Relaxed structures: In2Se3-tet on Sb2Te3

In the stack, the two sheets are strained by up to about 3% to share a cell.

The stack (In14Sb14Se21Te21), relaxed in r2SCAN+rVV10:
70
Lattice="10.9784 0 0 -5.4892 9.5076 0 0 0 31.6664" pbc="T T F"
Te 0 0.002 6.912
Te 7.058 1.361 6.912
Te 3.138 2.714 6.912
Te -0.784 4.077 6.913
Te 6.27 5.431 6.912
Te 2.351 6.791 6.913
Te -1.565 8.147 6.912
Sb -0.002 6.339 8.647
Sb 4.702 0.906 8.656
Sb 0.784 2.258 8.654
Sb 7.842 3.62 8.655
Sb 3.925 4.983 8.653
Sb -3.923 7.7 8.658
Sb 3.14 9.055 8.656
Te 2.356 0.448 10.681
Te 9.415 1.815 10.688
Te 5.488 3.169 10.694
Te 1.57 4.528 10.701
Te -2.356 5.882 10.693
Te 4.7 7.248 10.681
Te 0.784 8.602 10.696
Sb 0 0 12.74
Sb 7.059 1.354 12.708
Sb 3.13 2.721 12.72
Sb -0.779 4.079 12.725
Sb 6.275 5.438 12.721
Sb 2.348 6.787 12.729
Sb -1.566 8.145 12.728
Te 4.721 0.887 14.448
Te 7.828 3.646 14.449
Te 0.781 2.256 14.486
Te 3.904 4.964 14.468
Te 0.005 6.342 14.49
Te -3.929 7.699 14.488
Te 3.158 9.066 14.476
Se 0.309 0.167 17.974
Se 4.221 1.538 18.024
Se 8.157 2.873 18.022
Se 1.096 4.249 17.975
Se 5.03 5.611 17.997
Se -2.045 6.962 17.974
Se 1.868 8.313 17.986
In 8.941 0.608 19.168
In 1.861 1.984 19.17
In 5.799 3.345 19.175
In -1.252 4.71 19.163
In 2.663 6.052 19.161
In 6.588 7.42 19.167
In -0.476 8.762 19.167
Se 8.941 0.616 21.686
Se 1.873 1.983 21.685
Se 5.799 3.34 21.691
Se -1.258 4.697 21.681
Se 2.664 6.056 21.68
Se 6.586 7.416 21.684
Se -0.477 8.772 21.685
In 6.585 1.071 23.334
In -0.471 2.432 23.334
In 3.448 3.792 23.329
In 7.367 5.152 23.332
In 0.307 6.508 23.329
In 4.229 7.869 23.332
In -2.829 9.226 23.334
Se 0.312 0.17 24.597
Se 4.232 1.528 24.592
Se 8.153 2.886 24.591
Se 1.095 4.246 24.592
Se 5.014 5.604 24.593
Se -2.044 6.96 24.595
Se 1.877 8.317 24.596
